Relaxed surfaces of Cs2MgCd2Te4 (Ibam)

Miller indices refer to the conventional cell with roughly a = 6.7 Å, b = 13.0 Å, c = 15.4 Å. A slab's termination, or an adsorbate's site, needn't be the most stable one. Unless it was free, the lattice is the bulk crystal's, which may come from another functional.

A (001) slab (8 Cd, 8 Cs, 4 Mg and 16 Te atoms), relaxed in r2SCAN+rVV10:
36
Lattice="6.6862 0 0 0 13.0073 0 0 0 31.9559" pbc="T T F"
Cs 1.452 4.957 8.706
Cs 1.891 11.461 8.706
Te 1.437 1.689 10.407
Te 4.822 4.829 10.379
Te 1.906 8.192 10.407
Te 5.207 11.333 10.379
Cd 3.349 2.933 12.034
Cd 6.681 9.436 12.034
Mg 6.621 0.019 12.076
Cd 6.623 3.514 12.123
Mg 3.409 6.523 12.076
Cd 3.406 10.017 12.123
Te 1.841 4.853 13.709
Te 1.502 11.357 13.709
Te 5.141 1.646 13.795
Te 4.889 8.15 13.795
Cs 1.804 1.635 15.954
Cs 5.147 4.869 16.002
Cs 1.539 8.139 15.954
Cs 4.882 11.372 16.002
Te 5.184 1.651 18.247
Te 1.798 4.858 18.161
Te 4.845 8.154 18.247
Te 1.546 11.361 18.161
Cd 3.28 2.99 19.833
Cd 0.063 9.494 19.833
Cd 0.005 3.571 19.921
Mg 3.278 6.484 19.88
Cd 3.338 10.075 19.921
Mg 0.066 12.988 19.88
Te 4.78 4.815 21.549
Te 5.25 11.319 21.549
Te 1.479 1.674 21.576
Te 1.864 8.178 21.576
Cs 4.795 1.547 23.25
Cs 5.234 8.05 23.25

A (001) slab (8 Cd, 8 Cs, 4 Mg and 16 Te atoms), relaxed in r2SCAN+rVV10 with the first 14 atoms held:
36
Lattice="6.6862 0 0 0 13.0073 0 0 0 29.7416" pbc="T T F"
Cs 1.823 1.629 13.764
Cs 5.166 4.874 13.764
Cs 1.52 8.133 13.764
Cs 4.864 11.378 13.764
Te 5.183 1.656 15.978
Te 1.84 4.848 15.978
Te 4.846 8.16 15.978
Te 1.503 11.351 15.978
Mg 0 0 17.658
Cd 3.343 2.973 17.658
Cd 0 3.531 17.658
Mg 3.343 6.504 17.658
Cd 0 9.477 17.658
Cd 3.343 10.034 17.658
Te 1.537 1.639 8.516
Te 4.88 4.864 8.516
Te 1.806 8.143 8.516
Te 5.149 11.368 8.516
Cd 3.444 2.958 10.031
Cd 0.101 3.545 10.031
Cd 6.585 9.462 10.031
Cd 3.242 10.049 10.031
Mg 0 0 10.138
Mg 3.343 6.504 10.138
Te 5.186 1.653 11.884
Te 1.843 4.85 11.884
Te 4.844 8.157 11.884
Te 1.5 11.354 11.884
Te 1.519 1.636 19.438
Te 4.862 4.867 19.438
Te 1.825 8.14 19.438
Te 5.168 11.371 19.438
Cs 4.879 1.622 21.238
Cs 1.536 4.882 21.238
Cs 5.15 8.125 21.238
Cs 1.807 11.386 21.238

A (010) slab (8 Cd, 8 Cs, 4 Mg and 16 Te atoms), relaxed in r2SCAN+rVV10:
36
Lattice="6.6862 0 0 0 15.5759 0 0 0 28.8298" pbc="T T F"
Cs 5.117 0 9.265
Cs 1.569 7.788 9.265
Te 1.756 2.115 9.635
Te 4.93 5.672 9.635
Te 4.93 9.903 9.635
Te 1.756 13.46 9.635
Cd 0 3.894 10.699
Cd 0 11.682 10.699
Mg 3.343 3.894 10.944
Mg 3.343 11.682 10.944
Cs 1.611 0 12.795
Te 4.97 2.253 12.756
Te 1.716 5.535 12.756
Cs 5.075 7.788 12.795
Te 1.716 10.041 12.756
Te 4.97 13.323 12.756
Cd 0 3.894 14.346
Cd 0 11.682 14.346
Cd 3.343 3.894 14.484
Cd 3.343 11.682 14.484
Cs 4.954 0 16.035
Cs 1.732 7.788 16.035
Te 1.627 2.253 16.074
Te 5.059 5.535 16.074
Te 5.059 10.041 16.074
Te 1.627 13.323 16.074
Mg 0 3.894 17.886
Mg 0 11.682 17.886
Cd 3.343 3.894 18.131
Cd 3.343 11.682 18.131
Te 5.099 2.115 19.195
Te 1.587 5.672 19.195
Te 1.587 9.903 19.195
Te 5.099 13.46 19.195
Cs 1.774 0 19.565
Cs 4.912 7.788 19.565

A (123) slab (12 Cd, 12 Cs, 6 Mg and 24 Te atoms), relaxed in r2SCAN+rVV10:
54
Lattice="10.683 0 0 -3.734 18.2776 0 0 0 25.3494" pbc="T T F"
Cd -0.712 12.004 8.628
Te 2.067 12.432 8.647
Mg -1.405 16.735 8.764
Te 1.275 17.034 8.833
Cd 1.356 2.578 8.97
Te 3.968 3.559 8.993
Te 3.244 8.133 9.039
Te 0.256 0.082 9.169
Cs 7.501 1.86 9.221
Te -0.453 4.674 9.297
Cs 4.696 15.422 9.272
Cs 6.708 6.509 9.361
Te -1.372 9.495 9.384
Te -2.23 14.184 9.395
Cs 5.729 11.069 9.509
Cd 2.097 5.692 9.805
Mg 1.354 9.959 9.937
Cd 0.793 14.442 10.115
Cd 1.341 17.463 11.634
Mg 4.229 3.597 11.769
Cd 3.511 8.001 11.904
Te 4.145 17.818 12.361
Te 6.931 4.069 12.456
Te 5.204 13.443 12.539
Cs -0.149 2.539 12.618
Cs -1.04 7.123 12.559
Te 6.1 8.876 12.61
Te 1.598 10.082 12.739
Cs -2.837 16.418 12.731
Te 2.494 5.515 12.81
Cs -1.945 11.835 12.791
Te 0.766 14.888 12.893
Te 3.553 1.14 12.988
Cd 4.186 10.956 13.446
Mg 3.468 15.36 13.58
Cd 6.357 1.494 13.715
Cd 6.905 4.515 15.234
Mg 6.344 8.998 15.413
Cd 5.601 13.265 15.545
Cs 1.969 7.888 15.841
Te -0.756 4.773 15.954
Te -1.614 9.462 15.965
Cs 0.989 12.448 15.988
Cs 3.002 3.535 16.078
Te -2.533 14.283 16.053
Cs 0.197 17.097 16.128
Te 0.493 0.598 16.18
Te 4.454 10.824 16.31
Te 3.73 15.398 16.357
Cd 6.341 16.38 16.379
Te 6.423 1.924 16.516
Mg 9.103 2.222 16.585
Te 5.631 6.525 16.703
Cd 8.409 6.954 16.721

A (011) slab (8 Cd, 8 Cs, 4 Mg and 16 Te atoms), relaxed in r2SCAN+rVV10:
36
Lattice="6.6862 0 0 3.3431 10.1464 0 0 0 36.0513" pbc="T T F"
Te 5.121 0.271 8.135
Cs 8.197 6.836 9.225
Cd 3.161 0.917 9.822
Mg 6.596 0.767 10.354
Te 1.558 3.006 10.528
Te 4.886 8.5 10.675
Cs 4.898 4.626 11.817
Te 5.113 0.848 12.814
Cd 6.666 8.81 12.866
Te 8.233 6.39 13.16
Cd 3.343 8.581 13.181
Cs 1.802 2.552 14.318
Te 5.142 8.927 15.341
Mg 6.697 6.596 15.508
Te 5.19 4.248 15.725
Cs 5.144 0.489 16.747
Cd 3.342 4.697 17.807
Te 8.192 6.835 17.854
Te 1.838 2.21 18.197
Cd 6.688 4.348 18.244
Cs 4.886 8.556 19.304
Te 4.839 4.797 20.327
Mg 3.332 2.449 20.543
Te 4.887 0.118 20.711
Cs 8.227 6.493 21.733
Cd 6.686 0.464 22.87
Te 1.796 2.655 22.891
Cd 3.364 0.235 23.186
Te 4.916 8.197 23.237
Cs 5.131 4.418 24.235
Te 5.144 0.544 25.376
Te 8.471 6.039 25.523
Mg 3.433 8.278 25.697
Cd 6.868 8.128 26.229
Cs 1.833 2.209 26.827
Te 4.908 8.774 27.917
